Computed properties of KLi2BP2 (I4/mmm)

This crystal was modelled from KNa2BP2 (I4/mmm; itself a constructed crystal) by replacing Na by Li.

PBEsol: plane-wave DFT (VASP), gave the structure
HSE06: hybrid DFT (Quantum ESPRESSO), at the PBEsol geometry
PET-OMat-S: machine-learned potential, relaxed for itself
r2SCAN: meta-GGA DFT (VASP), relaxed for itself

Computing times, on virtual CPUs of a shared Intel Xeon server
Method | k-points | One run
PBEsol (VASP) | 6×6×6 | not given
r2SCAN (VASP) | 6×6×6 | not given
TASK (GPAW) | 6×6×6 | 87 s on 2 CPUs
HSE06 (Quantum ESPRESSO) | 3×3×3 | not given
r2SCANh (VASP) | 4×4×4 | not given
PET-OMat-S | n/a | under 1 s on 1 CPU
One run is the wall time to compute the 6-atom cell from scratch, at fixed geometry with those k-points, plus any analysis of its bands, orbitals and charges, which differs between methods. Semilocal runs correct the energies, forces and stresses of r2SCANh (VASP) for a coarse k-mesh, and a single run's time leaves them out.

The HSE06 k-mesh misses a band edge, which was reached by a step of 0.40 eV along the PBEsol bands. The formation energy's elemental references include orthorhombic P.

The crystal is tetragonal (I4/mmm). Its primitive cell in POSCAR format:
KLi2BP2
1.0
-4.4832 0 0
0 4.4832 0
2.2416 -2.2416 -5.9621
B Li P K
1 2 2 1
Direct
0.5 0.5 0
0.75 0.25 0.5
0.25 0.75 0.5
0.6483 0.6483 0.2967
0.3517 0.3517 0.7033
0 0 0

K has 4 B at 3.17 Å; Li has 4 P at 2.55 Å.

At 0 K, PBEsol finds no imaginary vibration at the zone centre.

Property | Method and value
Band gap (eV) | PBEsol gives 1.50, HSE06 gives 2.24, r2SCAN gives 1.89
Formation energy (eV/atom) | PBEsol gives −0.441, PET-OMat-S gives −0.491, r2SCAN gives −0.609
Volume per atom (Å³) | PBEsol gives 19.97, PET-OMat-S gives 20.76, r2SCAN gives 20.40
Mean static permittivity | PBEsol gives 11.5
Bulk modulus (GPa) | PBEsol gives 31, PET-OMat-S gives 29
Harmonic-mean electron mass (m_e) | r2SCAN gives 0.537
Harmonic-mean hole mass (m_e) | PBEsol gives 0.47, r2SCAN gives 0.51
Mean electronic permittivity | PBEsol gives 5.96
Shear modulus (GPa) | PBEsol gives 10, PET-OMat-S gives 10

In PBEsol the gap is nearly direct; the valence edge is mainly P p.